Relaxed structures: P42/nmc Nb4O5(100) on Fd-3m C(111)

2 cells of Nb4O5(100) on 12 of C(111), with [001] along [10-1]; the film is strained by +4.9% and −1.6% in the plane and −1.5% along its normal. The learned potential PET-MAD placed the film on the substrate, for up to three pairs of terminations. DFT then relaxed up to 6 Å on each side of the interface, with the rest of the substrate held and the rest of the film rigid, and the same atoms of each slab alone.

The slab of Fd-3m C(111) alone (168 C and 12 H atoms), relaxed in r2SCAN+rVV10:
180
Lattice="-5.0329 0 0 0 -13.0759 0 0 0 28" pbc="T T F"
H -3.773 -12.35 6.909
H -1.257 -12.35 6.909
H -5.031 -10.171 6.909
H -2.515 -10.171 6.909
H -3.773 -7.991 6.909
H -1.257 -7.991 6.909
H -5.031 -5.812 6.909
H -2.515 -5.812 6.909
H -3.773 -3.632 6.909
H -1.257 -3.632 6.909
H -5.031 -1.453 6.909
H -2.515 -1.453 6.909
C -3.774 -12.35 8.009
C -1.258 -12.35 8.009
C -2.516 -10.171 8.009
C 0 -10.171 8.009
C -3.774 -7.991 8.009
C -1.258 -7.991 8.009
C -2.516 -5.812 8.009
C 0 -5.812 8.009
C -3.774 -3.633 8.009
C -1.258 -3.633 8.009
C -2.516 -1.453 8.009
C 0 -1.453 8.009
C -5.032 -11.624 8.493
C -2.516 -11.624 8.493
C -3.774 -9.444 8.493
C -1.258 -9.444 8.493
C -5.032 -7.265 8.493
C -2.516 -7.265 8.493
C -3.774 -5.086 8.493
C -1.258 -5.086 8.493
C -5.032 -2.906 8.493
C -2.516 -2.906 8.493
C -3.774 -0.727 8.493
C -1.258 -0.727 8.493
C -2.516 -11.623 10.035
C 0 -11.623 10.035
C -3.775 -9.444 10.035
C -1.258 -9.444 10.035
C -2.516 -7.265 10.035
C 0 -7.265 10.035
C -3.775 -5.085 10.035
C -1.258 -5.085 10.035
C -2.516 -2.906 10.035
C 0 -2.906 10.035
C -3.775 -0.727 10.035
C -1.258 -0.727 10.035
C -3.774 -10.897 10.548
C -1.258 -10.897 10.548
C -2.516 -8.718 10.548
C 0 -8.718 10.548
C -3.774 -6.538 10.548
C -1.258 -6.538 10.548
C -2.516 -4.359 10.548
C 0 -4.359 10.548
C -3.774 -2.18 10.548
C -1.258 -2.18 10.548
C -2.516 0 10.548
C 0 0 10.548
C -3.775 -10.897 12.085
C -1.258 -10.897 12.085
C -2.517 -8.717 12.085
C 0 -8.717 12.085
C -3.775 -6.538 12.085
C -1.258 -6.538 12.085
C -2.517 -4.359 12.085
C 0 -4.359 12.085
C -3.775 -2.179 12.085
C -1.258 -2.179 12.085
C -2.517 0 12.085
C 0 0 12.085
C -3.775 -12.349 12.599
C -1.258 -12.349 12.599
C -2.517 -10.17 12.599
C 0 -10.17 12.599
C -3.775 -7.991 12.599
C -1.258 -7.991 12.599
C -2.517 -5.812 12.599
C 0 -5.812 12.599
C -3.775 -3.632 12.599
C -1.258 -3.632 12.599
C -2.517 -1.453 12.599
C 0 -1.453 12.599
C -3.775 -12.349 14.14
C -1.258 -12.349 14.14
C -2.517 -10.17 14.14
C 0 -10.17 14.14
C -3.775 -7.991 14.14
C -1.258 -7.991 14.14
C -2.517 -5.812 14.14
C 0 -5.812 14.14
C -3.775 -3.632 14.14
C -1.258 -3.632 14.14
C -2.517 -1.453 14.14
C 0 -1.453 14.14
C -2.517 -11.623 14.654
C 0 -11.623 14.654
C -3.775 -9.444 14.654
C -1.258 -9.444 14.654
C -2.517 -7.264 14.654
C 0 -7.264 14.654
C -3.775 -5.085 14.654
C -1.258 -5.085 14.654
C -2.517 -2.906 14.654
C 0 -2.906 14.654
C -3.775 -0.726 14.654
C -1.258 -0.726 14.654
C -2.517 -11.623 16.195
C 0 -11.623 16.195
C -3.775 -9.444 16.195
C -1.258 -9.444 16.195
C -2.517 -7.264 16.195
C 0 -7.264 16.195
C -3.775 -5.085 16.195
C -1.258 -5.085 16.195
C -2.517 -2.906 16.195
C 0 -2.906 16.195
C -3.775 -0.726 16.195
C -1.258 -0.726 16.195
C -3.775 -10.897 16.708
C -1.258 -10.897 16.708
C -2.517 -8.717 16.708
C 0 -8.717 16.708
C -3.775 -6.538 16.708
C -1.258 -6.538 16.708
C -2.517 -4.359 16.708
C 0 -4.359 16.708
C -3.775 -2.179 16.708
C -1.258 -2.179 16.708
C -2.517 0 16.708
C 0 0 16.708
C -1.264 -10.919 18.214
C -2.502 -8.709 18.187
C -3.772 -6.541 18.189
C -5.032 -4.36 18.188
C -1.263 -2.18 18.19
C -2.532 -0.005 18.196
C -0.012 -13.071 18.348
C -3.759 -10.877 18.292
C -1.254 -6.541 18.35
C -2.521 -4.362 18.346
C 0 -8.733 18.365
C -3.784 -2.18 18.351
C -1.336 -12.376 18.738
C -2.433 -10.119 18.734
C -3.712 -12.296 18.79
C -0.043 -10.248 18.806
C -3.704 -7.961 18.768
C -1.299 -8.018 18.795
C -4.967 -5.777 18.761
C -2.563 -5.842 18.789
C -3.828 -3.66 18.785
C -1.198 -3.601 18.76
C -0.058 -1.477 18.791
C -2.464 -1.422 18.764
C -1.794 -12.64 20.303
C -1.932 -9.854 20.293
C -1.775 -8.304 20.318
C -3.199 -7.654 20.309
C -3.034 -6.116 20.31
C -4.463 -5.482 20.302
C -4.3 -3.941 20.307
C -0.695 -3.309 20.297
C -0.534 -1.769 20.312
C -1.958 -1.12 20.301
C -3.234 -12.009 20.404
C -0.483 -10.503 20.392
C -0.548 -11.993 20.841
C -3.175 -10.513 20.84
C -4.428 -12.734 21.004
C -4.33 -9.772 20.992
C -4.391 -8.312 21.031
C -0.578 -7.617 21.019
C -0.629 -6.152 21.005
C -1.843 -5.443 21.01
C -1.891 -3.98 21.002
C -3.105 -3.271 21.005
C -3.154 -1.807 21.014
C -4.376 -1.116 21.035

The strained slab of P42/nmc Nb4O5(100) alone (32 Nb and 40 O atoms), relaxed in r2SCAN+rVV10:
72
Lattice="-5.0329 0 0 0 -13.0759 0 0 0 25.6" pbc="T T F"
O -3.322 -12.721 6.394
O -3.317 -6.173 6.392
Nb -3.462 -7.757 7.513
Nb -3.464 -1.233 7.512
Nb -3.398 -11.189 7.565
Nb -3.394 -4.641 7.564
O -1.741 -11.228 8.619
Nb -0.758 -9.332 8.593
O -1.738 -4.689 8.616
Nb -0.759 -2.791 8.591
O -1.845 -7.511 8.743
O -1.848 -0.972 8.746
Nb -0.286 -12.681 9.307
O -4.377 -10.767 9.288
Nb -0.286 -6.141 9.308
O -4.376 -4.229 9.284
O -4.345 -8.039 9.36
O -4.344 -1.503 9.36
O -1.67 -9.381 10.507
O -1.668 -2.844 10.508
Nb -2.83 -11.296 10.621
Nb -2.812 -7.427 10.65
Nb -2.831 -4.758 10.62
Nb -2.813 -0.888 10.652
Nb -0.258 -12.625 11.98
O -4.26 -10.761 12.011
O -4.267 -7.955 12.022
Nb -0.259 -6.087 11.98
O -4.258 -4.222 12.012
O -4.266 -1.418 12.023
O -1.744 -11.236 12.489
O -1.741 -7.492 12.491
O -1.744 -4.698 12.489
O -1.741 -0.954 12.491
Nb -0.688 -9.362 12.551
Nb -0.688 -2.824 12.551
O -4.266 -12.63 13.887
Nb -3.213 -10.699 13.89
Nb -3.215 -8.024 13.888
O -4.266 -6.092 13.887
Nb -3.213 -4.161 13.89
Nb -3.215 -1.486 13.888
Nb -0.676 -9.363 15.168
Nb -0.676 -2.825 15.168
O -1.77 -11.218 15.311
O -1.77 -7.509 15.31
O -1.77 -4.68 15.311
O -1.77 -0.971 15.31
O -4.278 -7.942 15.747
O -4.278 -1.404 15.747
Nb -0.326 -12.631 15.827
O -4.279 -10.778 15.751
Nb -0.326 -6.093 15.827
O -4.279 -4.24 15.751
O -1.766 -9.367 17.079
O -1.766 -2.829 17.079
Nb -2.877 -11.32 17.229
Nb -2.874 -7.409 17.228
Nb -2.877 -4.782 17.229
Nb -2.874 -0.871 17.228
Nb -0.301 -12.636 18.41
Nb -0.301 -6.098 18.41
O -4.294 -10.761 18.57
O -4.294 -7.978 18.561
O -4.294 -4.223 18.57
O -4.294 -1.44 18.561
Nb -0.727 -9.366 18.658
Nb -0.727 -2.828 18.658
O -1.66 -11.106 18.974
O -1.661 -7.626 18.978
O -1.66 -4.568 18.974
O -1.661 -1.088 18.978
